Relaxed structures from a DFT study of these cases:
- tetrakis(dimethylamido)hafnium adsorbed on a full inhibitor layer of butanal (bound by butanal → C4H7O* + ½ H2; 5.6 per nm²) on bare TiN(100)
- the reaction [C4H7O]* + Hf(NMe2)4 → NMe2* + [C4H7O]Hf(NMe2)3* (Hf(NMe2)4 = tetrakis(dimethylamido)hafnium) at a full inhibitor layer of butanal (bound by butanal → C4H7O* + ½ H2; 5.6 per nm²) on bare TiN(100)
- tetrakis(dimethylamido)hafnium adsorbed on a full inhibitor layer of butanal (bound by butanal → C4H7O* + ½ H2; 5.6 per nm²), less one molecule per cell, on bare TiN(100)
- the reaction [C4H7O]* + Hf(NMe2)4 → NMe2* + [C4H7O]Hf(NMe2)3* (Hf(NMe2)4 = tetrakis(dimethylamido)hafnium) at a full inhibitor layer of butanal (bound by butanal → C4H7O* + ½ H2; 5.6 per nm²), less one molecule per cell, on bare TiN(100)
- the reaction Hf(NMe2)4 → C8H23HfN4* + H* (by C-H scission, on the surface's metal atoms; Hf(NMe2)4 = tetrakis(dimethylamido)hafnium) at a full inhibitor layer of butanal (bound by butanal → C4H7O* + ½ H2; 5.6 per nm²), less one molecule per cell, on bare TiN(100)

They can include metastable forms and reference structures, such as a clean host or a free molecule. Learned potentials proposed many of the starting structures, and made any amorphous part.

A slab (C44H87HfN84O9Ti80), relaxed in r2SCAN+rVV10 with the first 80 atoms held:
305
Lattice="13.3585 0 0 0 13.3585 0 0 0 32.5" pbc="T T F"
N 0 0 6
N 6.679 0 6
Ti 4.676 0.668 6
Ti 11.355 0.668 6
N 2.672 1.336 6
N 9.351 1.336 6
Ti 0.668 2.004 6
Ti 7.347 2.004 6
N 5.343 2.672 6
N 12.023 2.672 6
Ti 3.34 3.34 6
Ti 10.019 3.34 6
N 1.336 4.008 6
N 8.015 4.008 6
Ti 6.011 4.676 6
Ti 12.691 4.676 6
N 4.008 5.343 6
N 10.687 5.343 6
Ti 2.004 6.011 6
Ti 8.683 6.011 6
N 0 6.679 6
N 6.679 6.679 6
Ti 4.676 7.347 6
Ti 11.355 7.347 6
N 2.672 8.015 6
N 9.351 8.015 6
Ti 0.668 8.683 6
Ti 7.347 8.683 6
N 5.343 9.351 6
N 12.023 9.351 6
Ti 3.34 10.019 6
Ti 10.019 10.019 6
N 1.336 10.687 6
N 8.015 10.687 6
Ti 6.011 11.355 6
Ti 12.691 11.355 6
N 4.008 12.023 6
N 10.687 12.023 6
Ti 2.004 12.691 6
Ti 8.683 12.691 6
Ti 0 0 8.112
Ti 6.679 0 8.112
N 4.676 0.668 8.112
N 11.355 0.668 8.112
Ti 2.672 1.336 8.112
Ti 9.351 1.336 8.112
N 0.668 2.004 8.112
N 7.347 2.004 8.112
Ti 5.343 2.672 8.112
Ti 12.023 2.672 8.112
N 3.34 3.34 8.112
N 10.019 3.34 8.112
Ti 1.336 4.008 8.112
Ti 8.015 4.008 8.112
N 6.011 4.676 8.112
N 12.691 4.676 8.112
Ti 4.008 5.343 8.112
Ti 10.687 5.343 8.112
N 2.004 6.011 8.112
N 8.683 6.011 8.112
Ti 0 6.679 8.112
Ti 6.679 6.679 8.112
N 4.676 7.347 8.112
N 11.355 7.347 8.112
Ti 2.672 8.015 8.112
Ti 9.351 8.015 8.112
N 0.668 8.683 8.112
N 7.347 8.683 8.112
Ti 5.343 9.351 8.112
Ti 12.023 9.351 8.112
N 3.34 10.019 8.112
N 10.019 10.019 8.112
Ti 1.336 10.687 8.112
Ti 8.015 10.687 8.112
N 6.011 11.355 8.112
N 12.691 11.355 8.112
Ti 4.008 12.023 8.112
Ti 10.687 12.023 8.112
N 2.004 12.691 8.112
N 8.683 12.691 8.112
N 6.68 -0.001 10.235
Ti 4.667 0.644 10.23
Ti 11.371 0.673 10.216
N 2.68 1.34 10.232
N 9.36 1.336 10.238
Ti 0.689 2.013 10.225
Ti 7.367 2.024 10.213
N 5.341 2.663 10.249
N 12.03 2.68 10.23
Ti 3.327 3.378 10.221
Ti 10.015 3.369 10.215
N 1.338 4.007 10.245
Ti 6.002 4.667 10.232
Ti 12.719 4.689 10.239
Ti 2.023 5.989 10.218
Ti 8.703 6 10.234
N 0.003 6.687 10.244
Ti 4.651 7.324 10.242
Ti 11.332 7.353 10.227
N 2.663 8.022 10.245
Ti 0.651 8.683 10.236
Ti 7.349 8.704 10.236
Ti 3.372 10.041 10.22
Ti 10.02 9.994 10.225
N 1.336 10.683 10.229
Ti 6 11.333 10.224
Ti 12.682 11.357 10.22
N 10.682 12.02 10.232
Ti 1.996 12.688 10.223
Ti 8.675 12.672 10.216
N 0.004 0.001 10.262
N 8.016 4.013 10.269
N 4.006 5.339 10.274
N 10.702 5.35 10.269
N 6.68 6.679 10.263
N 9.34 8.009 10.276
N 5.344 9.336 10.283
N 12.018 9.352 10.269
N 8.012 10.686 10.271
N 4.009 12.027 10.269
Ti 2.662 1.308 12.226
Ti 12.059 2.672 12.211
Ti 1.318 10.7 12.207
Ti 10.687 12.045 12.21
Ti 6.675 13.355 12.209
N 4.682 0.668 12.342
N 11.353 0.682 12.319
Ti 9.348 1.336 12.297
N 0.68 1.99 12.288
N 7.341 1.983 12.302
Ti 5.39 2.678 12.284
N 3.351 3.3 12.278
N 10.063 3.349 12.254
N 6.033 4.655 12.3
N 12.727 4.674 12.316
N 8.68 5.983 12.308
N 1.984 6.066 12.275
Ti 0.007 6.702 12.254
Ti 6.633 6.652 12.256
N 4.656 7.298 12.299
N 11.36 7.351 12.306
Ti 2.688 8.016 12.3
N 0.667 8.706 12.336
N 7.316 8.683 12.32
N 3.321 10.049 12.261
N 10.012 10.038 12.291
N 6.005 11.359 12.324
N 12.682 11.359 12.307
N 2.001 12.691 12.328
N 8.691 12.715 12.307
Ti 13.339 0.003 12.533
Ti 8.044 4.004 12.458
Ti 9.348 8 12.503
Ti 5.349 9.358 12.473
Ti 8.021 10.703 12.525
Ti 10.722 5.343 12.569
Ti 12.008 9.367 12.562
Ti 4.008 12.042 12.599
Ti 1.396 4.023 12.676
Ti 3.923 5.273 12.689
H 2.584 4.684 13.864
H 4.273 2.683 14.299
O 9.145 7.96 14.333
O 4.876 9.158 14.347
O 8.316 3.628 14.356
O 10.823 5.324 14.392
H 13.025 7.276 14.447
O 11.881 9.379 14.387
O 8.013 10.907 14.356
O 4.002 12.053 14.445
O 13.241 13.305 14.368
O 4.666 5.266 14.486
H 2.665 1.755 14.585
H 13.323 2.767 14.611
H 1.05 6.109 14.595
C 9.24 2.749 14.665
C 3.607 9.057 14.667
H 8.128 0.943 14.803
C 9.113 1.396 14.792
H 10.239 3.16 14.833
C 0.727 3.565 14.761
C 2.852 7.931 14.836
H 3.092 10.009 14.804
C 5.116 2.971 14.925
H 3.335 6.959 14.882
H 1.035 11.06 14.919
H 11.196 1.001 15.079
H 6.318 1.217 15.113
C 5.259 4.301 15.148
H 0.186 4.464 15.054
H 7.366 6.118 15.131
C 0.506 6.925 15.067
H 1.021 9.011 15.099
H 10.182 12.925 15.109
C 8.164 8.073 15.218
H 6.454 11.922 15.222
C 10.232 0.618 15.425
C 1.462 8.064 15.41
C 7.439 11.484 15.407
C 7.272 7.124 15.544
C 13.292 12.697 15.549
H 1.386 1.081 15.592
C 2.159 1.85 15.582
C 11.358 9.718 15.563
C 10.468 5.425 15.674
H 8.101 9.05 15.694
H 11.135 10.783 15.671
C 3.695 12.121 15.741
C 5.738 1.891 15.758
N 1.638 3.166 15.797
H 9.607 6.061 15.85
C 0.555 11.538 15.774
H 5.934 4.65 15.932
H 0.021 6.506 15.95
H 2.892 12.818 15.978
H 4.946 1.246 16.159
H 5.241 7.028 16.151
H 2.931 1.597 16.313
H 11.942 4.139 16.419
H 11.371 7.811 16.423
H 5.022 10.658 16.439
H 12.802 13.24 16.356
C 6.18 7.443 16.522
H 1.543 8.119 16.499
H 6.043 8.528 16.525
H 7.432 2.998 16.552
C 11.151 8.866 16.573
C 8 11.478 16.625
C 11.088 4.767 16.665
H 8.97 10.999 16.718
C 4.251 11.375 16.709
C 10.141 0.706 16.945
C 6.604 2.384 16.906
H 0.099 9.918 17.06
C 0.677 10.849 17.086
H 12.82 2.026 17.237
H 1.718 10.54 17.19
H 9.149 0.414 17.278
H 10.306 1.737 17.261
H 10.872 0.065 17.447
H 3.185 7.366 17.426
H 7.02 1.543 17.462
H 5.998 2.98 17.591
H 3.934 5.793 17.63
H 6.388 12.427 17.623
Hf 2.065 3.836 17.702
H 8.558 5.199 17.791
C 10.589 9.28 17.893
C 7.35 11.973 17.872
H 6.472 5.887 18.037
C 6.428 6.976 17.956
H 9.546 8.938 17.971
H 10.552 10.373 17.952
C 10.648 4.789 18.093
N 1.884 5.814 18.108
C 3.173 6.467 18.055
H 9.519 6.643 18.055
H 0.602 7.505 18.135
C 3.87 11.473 18.154
H 2.977 1.085 18.307
C 12.876 2.085 18.326
H 7.371 7.375 18.334
C 0.253 11.663 18.296
H 12.54 11.881 18.282
H 2.963 12.075 18.257
H 0.783 12.618 18.338
H 7.95 12.759 18.346
H 10.466 3.757 18.417
C 9.398 5.602 18.359
H 2.842 9.556 18.408
H 6.629 10.009 18.463
H 5.632 7.325 18.618
H 13.082 1.077 18.717
H 4.705 1.184 18.675
H 11.886 2.366 18.704
N 0.522 3.034 18.73
N 3.665 3.037 18.732
H 11.474 5.132 18.729
C 0.862 6.615 18.729
H 4.57 9.492 18.705
H 4.645 12.013 18.71
C 3.681 10.112 18.829
C 3.717 1.602 18.926
H 13.311 6.027 18.853
C 7.178 10.847 18.895
H 3.524 6.762 19.057
H 11.415 7.642 19.053
C 11.367 8.732 19.088
H 12.391 9.109 19.099
H 8.152 10.468 19.212
H 0.467 11.12 19.218
H 9.13 5.586 19.417
H 5.556 3.384 19.629
H 4.481 4.784 19.587
C 4.504 3.7 19.708
H 1.175 6.977 19.722
H 6.646 11.189 19.785
H 3.502 10.229 19.9
H 3.503 1.327 19.972
H 10.89 9.016 20.029
C 0.548 3.205 20.171
H 12.949 3.599 20.544
H 1.33 3.911 20.467
H 0.739 2.256 20.694
H 4.184 3.469 20.737

A slab (C44H87HfN84O9Ti80), relaxed in r2SCAN+rVV10 with the first 80 atoms held:
305
Lattice="13.3585 0 0 0 13.3585 0 0 0 32.5" pbc="T T F"
N 0 0 6
N 6.679 0 6
Ti 4.676 0.668 6
Ti 11.355 0.668 6
N 2.672 1.336 6
N 9.351 1.336 6
Ti 0.668 2.004 6
Ti 7.347 2.004 6
N 5.343 2.672 6
N 12.023 2.672 6
Ti 3.34 3.34 6
Ti 10.019 3.34 6
N 1.336 4.008 6
N 8.015 4.008 6
Ti 6.011 4.676 6
Ti 12.691 4.676 6
N 4.008 5.343 6
N 10.687 5.343 6
Ti 2.004 6.011 6
Ti 8.683 6.011 6
N 0 6.679 6
N 6.679 6.679 6
Ti 4.676 7.347 6
Ti 11.355 7.347 6
N 2.672 8.015 6
N 9.351 8.015 6
Ti 0.668 8.683 6
Ti 7.347 8.683 6
N 5.343 9.351 6
N 12.023 9.351 6
Ti 3.34 10.019 6
Ti 10.019 10.019 6
N 1.336 10.687 6
N 8.015 10.687 6
Ti 6.011 11.355 6
Ti 12.691 11.355 6
N 4.008 12.023 6
N 10.687 12.023 6
Ti 2.004 12.691 6
Ti 8.683 12.691 6
Ti 0 0 8.112
Ti 6.679 0 8.112
N 4.676 0.668 8.112
N 11.355 0.668 8.112
Ti 2.672 1.336 8.112
Ti 9.351 1.336 8.112
N 0.668 2.004 8.112
N 7.347 2.004 8.112
Ti 5.343 2.672 8.112
Ti 12.023 2.672 8.112
N 3.34 3.34 8.112
N 10.019 3.34 8.112
Ti 1.336 4.008 8.112
Ti 8.015 4.008 8.112
N 6.011 4.676 8.112
N 12.691 4.676 8.112
Ti 4.008 5.343 8.112
Ti 10.687 5.343 8.112
N 2.004 6.011 8.112
N 8.683 6.011 8.112
Ti 0 6.679 8.112
Ti 6.679 6.679 8.112
N 4.676 7.347 8.112
N 11.355 7.347 8.112
Ti 2.672 8.015 8.112
Ti 9.351 8.015 8.112
N 0.668 8.683 8.112
N 7.347 8.683 8.112
Ti 5.343 9.351 8.112
Ti 12.023 9.351 8.112
N 3.34 10.019 8.112
N 10.019 10.019 8.112
Ti 1.336 10.687 8.112
Ti 8.015 10.687 8.112
N 6.011 11.355 8.112
N 12.691 11.355 8.112
Ti 4.008 12.023 8.112
Ti 10.687 12.023 8.112
N 2.004 12.691 8.112
N 8.683 12.691 8.112
Ti 4.666 0.643 10.231
Ti 11.372 0.673 10.214
N 2.68 1.341 10.232
N 9.359 1.336 10.235
Ti 0.69 2.014 10.225
Ti 7.366 2.024 10.212
N 5.34 2.663 10.249
N 12.03 2.68 10.229
Ti 3.327 3.378 10.224
Ti 10.015 3.37 10.215
N 1.338 4.008 10.246
Ti 6.002 4.669 10.234
Ti 12.718 4.69 10.238
Ti 2.024 5.989 10.219
Ti 8.704 6 10.236
N 0.004 6.687 10.244
Ti 4.652 7.324 10.245
Ti 11.334 7.354 10.226
N 2.664 8.022 10.247
Ti 0.651 8.684 10.236
Ti 7.348 8.705 10.236
Ti 3.373 10.041 10.223
Ti 10.02 9.995 10.223
N 1.337 10.684 10.23
Ti 5.999 11.332 10.226
Ti 12.682 11.355 10.22
N 10.681 12.021 10.23
Ti 1.997 12.689 10.225
Ti 8.673 12.67 10.216
N 6.679 13.357 10.235
N 0.003 0.001 10.261
N 8.017 4.013 10.27
N 4.006 5.339 10.274
N 10.702 5.351 10.267
N 6.68 6.68 10.262
N 9.34 8.009 10.275
N 5.343 9.336 10.285
N 12.019 9.352 10.267
N 8.011 10.685 10.271
N 4.008 12.027 10.27
Ti 2.66 1.31 12.23
Ti 12.057 2.674 12.211
Ti 1.319 10.701 12.208
Ti 10.686 12.043 12.209
Ti 6.674 13.354 12.209
N 4.682 0.668 12.342
N 11.35 0.683 12.313
Ti 9.348 1.332 12.289
N 0.68 1.991 12.284
N 7.34 1.981 12.297
Ti 5.391 2.68 12.281
N 3.351 3.304 12.279
N 10.064 3.349 12.251
N 6.034 4.655 12.299
N 12.725 4.677 12.319
N 8.684 5.983 12.316
N 1.984 6.064 12.279
Ti 0.008 6.703 12.254
Ti 6.635 6.653 12.258
N 4.656 7.298 12.302
N 11.361 7.355 12.303
Ti 2.688 8.016 12.303
N 0.668 8.706 12.337
N 7.315 8.682 12.315
N 10.015 10.04 12.288
N 3.321 10.05 12.263
N 6.005 11.358 12.327
N 12.681 11.357 12.305
N 2 12.692 12.332
N 8.689 12.712 12.309
Ti 13.332 0.003 12.524
Ti 8.05 3.999 12.459
Ti 9.347 8.005 12.491
Ti 5.35 9.355 12.481
Ti 8.02 10.702 12.531
Ti 10.724 5.351 12.562
Ti 12.009 9.366 12.568
Ti 4.009 12.042 12.61
Ti 1.386 4.025 12.679
Ti 3.919 5.271 12.698
H 2.575 4.679 13.878
H 4.286 2.694 14.298
O 8.33 3.595 14.348
O 9.153 8.011 14.322
O 10.831 5.354 14.399
O 4.868 9.157 14.351
O 11.892 9.374 14.392
O 8.013 10.875 14.363
O 13.21 13.315 14.355
H 2.72 1.795 14.486
O 4.671 5.266 14.487
H 13.047 7.243 14.453
O 4.008 12.055 14.455
H 13.281 2.753 14.587
C 9.249 2.707 14.653
H 1.068 6.08 14.658
C 3.597 9.058 14.672
H 8.109 0.922 14.789
C 9.102 1.357 14.78
H 10.254 3.107 14.819
C 0.694 3.54 14.755
H 7.188 6.267 14.838
C 2.847 7.931 14.85
H 3.08 10.009 14.803
C 5.129 2.974 14.925
H 3.335 6.961 14.894
H 0.925 11.039 14.928
H 10.144 12.863 15.032
H 11.176 0.926 15.058
H 6.319 1.213 15.097
C 5.277 4.304 15.144
H 0.159 4.429 15.094
C 0.516 6.907 15.099
H 1.01 9.001 15.138
C 8.201 8.082 15.236
H 6.497 11.92 15.266
C 10.208 0.543 15.387
H 1.434 1.022 15.413
C 7.209 7.196 15.415
C 1.462 8.055 15.438
C 7.464 11.438 15.435
C 2.179 1.812 15.471
C 10.236 5.387 15.591
H 9.259 5.861 15.605
C 11.4 9.708 15.583
C 13.302 12.753 15.555
C 5.748 1.888 15.749
H 11.139 10.764 15.686
N 1.621 3.096 15.756
C 0.531 11.578 15.789
C 3.724 12.085 15.76
H 5.968 4.655 15.913
H 8.264 8.953 15.886
H 0.009 6.51 15.98
H 2.912 12.761 16.027
H 4.954 1.246 16.151
H 2.943 1.536 16.203
H 5.241 7.018 16.196
H 5.082 10.623 16.389
H 12.884 13.349 16.365
H 7.45 2.983 16.544
C 6.212 7.4 16.514
H 11.5 7.812 16.469
H 1.556 8.107 16.527
C 11.259 8.863 16.611
C 8.028 11.375 16.649
H 11.706 4.338 16.671
C 10.728 4.815 16.699
H 6.08 8.477 16.659
H 8.982 10.862 16.722
C 4.308 11.32 16.697
C 10.112 0.569 16.909
C 6.621 2.368 16.897
H 12.648 2.221 17.125
C 0.723 10.954 17.123
H 9.103 0.321 17.222
H 0.147 10.024 17.172
H 1.767 10.646 17.184
H 10.335 1.571 17.275
H 7.038 1.52 17.443
H 3.235 7.191 17.37
H 10.8 13.219 17.379
H 6.021 2.959 17.591
H 3.975 5.608 17.557
Hf 2.061 3.689 17.683
H 6.458 12.35 17.691
H 8.927 5.158 17.757
H 6.697 5.676 17.774
C 6.628 6.766 17.845
C 9.894 4.68 17.934
C 10.733 9.28 17.946
H 10.541 10.358 17.946
C 7.41 11.863 17.915
C 3.241 6.298 18.005
H 9.673 3.615 18.095
N 1.943 5.665 18.113
H 9.761 8.795 18.118
C 3.943 11.345 18.148
H 3.022 0.916 18.165
C 12.682 2.212 18.217
H 7.608 7.139 18.153
H 0.757 7.419 18.206
H 2.853 9.451 18.289
C 0.37 11.837 18.31
H 3.057 11.966 18.303
H 0.88 12.804 18.258
H 12.654 12.034 18.359
H 8.041 12.621 18.394
H 6.629 9.916 18.492
H 4.733 1.032 18.599
H 12.659 1.164 18.553
H 11.76 2.68 18.59
H 5.913 7.002 18.638
H 4.581 9.306 18.553
N 0.497 2.899 18.694
N 3.651 2.859 18.697
C 3.717 9.948 18.734
H 4.742 11.822 18.727
C 3.728 1.419 18.833
C 0.96 6.493 18.765
H 0.018 5.951 18.857
C 7.224 10.723 18.92
H 3.636 6.596 18.989
H 10.624 6.325 19.136
H 11.916 7.88 19.116
C 11.655 8.938 19.119
H 12.585 9.503 19.069
C 10.52 5.242 19.206
H 8.193 10.301 19.198
H 0.659 11.357 19.247
H 11.515 4.821 19.375
H 5.516 3.202 19.647
H 4.422 4.588 19.624
C 4.459 3.502 19.713
H 1.283 6.796 19.773
H 3.557 9.999 19.813
H 6.735 11.067 19.834
H 3.485 1.092 19.857
C 0.562 2.894 20.145
H 9.906 5.017 20.081
H 11.172 9.162 20.072
H 0.599 1.869 20.545
H 1.451 3.423 20.499
H 13.042 3.386 20.588
H 4.12 3.235 20.727

A slab (C44H87HfN84O9Ti80), relaxed in r2SCAN+rVV10 with the first 80 atoms held:
305
Lattice="13.3585 0 0 0 13.3585 0 0 0 32.5" pbc="T T F"
N 0 0 6
N 6.679 0 6
Ti 4.676 0.668 6
Ti 11.355 0.668 6
N 2.672 1.336 6
N 9.351 1.336 6
Ti 0.668 2.004 6
Ti 7.347 2.004 6
N 5.343 2.672 6
N 12.023 2.672 6
Ti 3.34 3.34 6
Ti 10.019 3.34 6
N 1.336 4.008 6
N 8.015 4.008 6
Ti 6.011 4.676 6
Ti 12.691 4.676 6
N 4.008 5.343 6
N 10.687 5.343 6
Ti 2.004 6.011 6
Ti 8.683 6.011 6
N 0 6.679 6
N 6.679 6.679 6
Ti 4.676 7.347 6
Ti 11.355 7.347 6
N 2.672 8.015 6
N 9.351 8.015 6
Ti 0.668 8.683 6
Ti 7.347 8.683 6
N 5.343 9.351 6
N 12.023 9.351 6
Ti 3.34 10.019 6
Ti 10.019 10.019 6
N 1.336 10.687 6
N 8.015 10.687 6
Ti 6.011 11.355 6
Ti 12.691 11.355 6
N 4.008 12.023 6
N 10.687 12.023 6
Ti 2.004 12.691 6
Ti 8.683 12.691 6
Ti 0 0 8.112
Ti 6.679 0 8.112
N 4.676 0.668 8.112
N 11.355 0.668 8.112
Ti 2.672 1.336 8.112
Ti 9.351 1.336 8.112
N 0.668 2.004 8.112
N 7.347 2.004 8.112
Ti 5.343 2.672 8.112
Ti 12.023 2.672 8.112
N 3.34 3.34 8.112
N 10.019 3.34 8.112
Ti 1.336 4.008 8.112
Ti 8.015 4.008 8.112
N 6.011 4.676 8.112
N 12.691 4.676 8.112
Ti 4.008 5.343 8.112
Ti 10.687 5.343 8.112
N 2.004 6.011 8.112
N 8.683 6.011 8.112
Ti 0 6.679 8.112
Ti 6.679 6.679 8.112
N 4.676 7.347 8.112
N 11.355 7.347 8.112
Ti 2.672 8.015 8.112
Ti 9.351 8.015 8.112
N 0.668 8.683 8.112
N 7.347 8.683 8.112
Ti 5.343 9.351 8.112
Ti 12.023 9.351 8.112
N 3.34 10.019 8.112
N 10.019 10.019 8.112
Ti 1.336 10.687 8.112
Ti 8.015 10.687 8.112
N 6.011 11.355 8.112
N 12.691 11.355 8.112
Ti 4.008 12.023 8.112
Ti 10.687 12.023 8.112
N 2.004 12.691 8.112
N 8.683 12.691 8.112
N 6.68 0.001 10.234
Ti 4.667 0.648 10.226
Ti 11.37 0.674 10.221
N 2.678 1.34 10.231
N 9.36 1.337 10.241
Ti 0.687 2.015 10.224
Ti 7.367 2.027 10.214
N 12.029 2.68 10.233
Ti 3.327 3.377 10.223
Ti 10.016 3.369 10.216
N 1.337 4.008 10.246
Ti 6.003 4.668 10.234
Ti 12.716 4.688 10.238
Ti 2.023 5.989 10.218
Ti 8.701 5.998 10.236
N 0.003 6.687 10.244
Ti 4.653 7.321 10.246
Ti 11.334 7.355 10.226
N 2.666 8.021 10.248
Ti 0.652 8.682 10.234
Ti 7.348 8.707 10.237
Ti 3.374 10.039 10.219
Ti 10.022 9.998 10.224
N 1.337 10.683 10.228
Ti 6.001 11.336 10.222
Ti 12.68 11.35 10.217
N 10.682 12.022 10.231
Ti 1.997 12.687 10.222
Ti 8.676 12.671 10.216
N 0.002 0 10.258
N 5.34 2.664 10.251
N 8.016 4.013 10.27
N 4.006 5.339 10.276
N 10.701 5.352 10.269
N 6.681 6.68 10.268
N 9.34 8.01 10.274
N 5.344 9.336 10.28
N 12.019 9.35 10.264
N 8.013 10.687 10.272
N 4.009 12.028 10.266
Ti 2.656 1.308 12.226
Ti 12.059 2.673 12.219
Ti 1.323 10.693 12.203
Ti 10.687 12.04 12.211
Ti 6.675 13.356 12.207
N 4.681 0.67 12.332
N 11.356 0.681 12.338
Ti 9.354 1.337 12.299
N 0.678 1.988 12.295
N 7.34 1.985 12.302
Ti 5.388 2.674 12.294
N 3.344 3.303 12.273
N 10.062 3.35 12.259
N 6.034 4.655 12.3
N 12.723 4.678 12.31
N 8.678 5.984 12.306
N 1.983 6.067 12.278
Ti 0.006 6.707 12.252
Ti 6.636 6.651 12.271
N 4.657 7.295 12.307
N 11.359 7.357 12.31
Ti 2.694 8.016 12.305
N 0.669 8.704 12.336
N 7.314 8.694 12.308
N 10.018 10.038 12.297
N 3.325 10.05 12.263
N 12.681 11.345 12.288
N 6.005 11.363 12.318
N 2.001 12.689 12.325
N 8.689 12.715 12.312
Ti 13.33 0 12.492
Ti 8.044 4.006 12.467
Ti 9.357 8.014 12.472
Ti 5.353 9.366 12.462
Ti 8.018 10.713 12.542
Ti 10.72 5.342 12.564
Ti 12.015 9.37 12.58
Ti 4.011 12.05 12.599
Ti 1.383 4.029 12.671
Ti 3.913 5.265 12.693
H 2.566 4.681 13.87
H 4.154 2.645 14.29
O 9.095 7.934 14.307
O 4.916 9.163 14.348
O 13.267 13.136 14.348
O 8.318 3.631 14.364
O 10.841 5.323 14.388
O 11.924 9.387 14.406
O 8.015 10.875 14.367
O 4.023 12.088 14.438
H 2.564 1.688 14.549
O 4.658 5.193 14.487
H 13.046 7.296 14.513
H 13.217 2.845 14.584
H 1.11 6.176 14.602
C 9.239 2.754 14.692
C 0.664 3.603 14.746
C 3.647 9.083 14.677
H 8.089 0.987 14.768
C 9.092 1.401 14.8
H 3.141 10.041 14.797
H 1.2 11.601 14.822
C 5.047 2.877 14.862
H 10.231 3.172 14.885
H 3.348 6.993 14.923
C 2.879 7.972 14.867
H 6.18 1.067 15.03
C 7.972 7.92 15.018
H 10.122 12.897 15.04
C 5.256 4.2 15.096
H 0.164 4.515 15.072
C 0.555 6.966 15.106
H 1.047 9.076 15.101
H 11.151 0.946 15.223
H 7.526 8.898 15.175
C 0.398 12.25 15.207
C 10.153 0.557 15.449
H 7.785 5.85 15.441
C 1.488 8.132 15.436
H 1.174 1.086 15.458
C 2.001 1.791 15.519
H 6.959 12.195 15.535
C 7.368 6.848 15.561
C 11.44 9.716 15.603
C 7.683 11.373 15.553
C 5.628 1.763 15.681
C 10.59 5.646 15.655
H 11.023 10.723 15.664
N 1.56 3.128 15.759
H 5.991 4.509 15.841
H 10.054 6.584 15.778
C 3.798 12.101 15.754
H 0.12 6.509 15.996
H 4.807 1.151 16.069
H 2.977 12.749 16.064
H 5.326 6.591 16.181
H 2.711 1.46 16.284
H 5.24 10.69 16.299
H 7.369 2.772 16.505
C 6.24 7.083 16.52
H 1.558 8.22 16.525
H 6.016 8.155 16.522
C 0.021 12.159 16.487
H 11.484 3.974 16.563
H 11.859 7.909 16.575
H 8.854 10.053 16.635
C 10.935 4.899 16.713
C 11.456 8.912 16.675
C 8.163 10.886 16.704
C 4.454 11.351 16.651
C 6.504 2.203 16.841
H 12.589 12.822 16.827
C 9.925 0.499 16.958
H 12.682 2.049 17.103
H 1.632 10.95 17.13
H 8.898 0.209 17.173
H 6.868 1.338 17.399
H 10.091 1.484 17.396
H 3.193 7.188 17.364
H 10.585 13.138 17.448
H 5.921 2.825 17.523
H 0.058 10.277 17.478
C 0.627 11.214 17.468
H 3.935 5.615 17.611
Hf 2.003 3.704 17.689
H 8.528 4.363 17.898
C 6.589 6.623 17.937
H 6.651 5.533 18
C 3.191 6.313 18.024
C 10.868 9.291 17.997
H 10.701 10.374 18.028
H 7.017 12.149 17.97
C 10.492 5.251 18.096
N 1.896 5.675 18.13
H 10.145 6.29 18.107
H 0.671 7.404 18.142
H 9.873 8.832 18.087
H 2.807 9.563 18.111
C 4.114 11.31 18.104
C 7.79 11.377 18.062
H 2.925 0.916 18.214
C 12.663 2.133 18.193
H 7.557 7.026 18.247
H 4.508 9.177 18.292
H 3.297 12.002 18.32
H 11.71 2.594 18.485
H 6.511 9.681 18.52
H 8.652 11.863 18.537
H 4.647 1.01 18.603
H 12.664 1.114 18.611
C 9.364 4.343 18.597
C 3.738 9.9 18.571
N 0.425 2.904 18.667
N 3.595 2.857 18.694
H 9.695 3.306 18.683
C 0.897 6.511 18.743
H 5.84 6.953 18.66
H 4.968 11.653 18.699
H 11.333 5.187 18.797
C 3.656 1.418 18.855
H 13.327 5.952 18.864
C 0.662 11.785 18.882
H 1.18 12.748 18.915
H 3.568 6.639 19.007
C 7.317 10.25 18.981
H 11.784 7.762 19.232
C 11.681 8.848 19.212
H 12.684 9.277 19.212
H 8.132 9.553 19.186
H 13.006 11.949 19.256
H 5.492 3.194 19.584
H 4.407 4.587 19.587
H 9.003 4.662 19.578
H 1.163 11.105 19.574
C 4.439 3.501 19.68
H 1.216 6.87 19.735
H 3.616 9.86 19.656
H 3.431 1.115 19.89
H 6.961 10.64 19.937
C 0.428 3 20.115
H 11.184 9.152 20.136
H 12.883 3.508 20.486
H 1.294 3.568 20.468
H 0.464 2.007 20.589
H 4.13 3.242 20.706
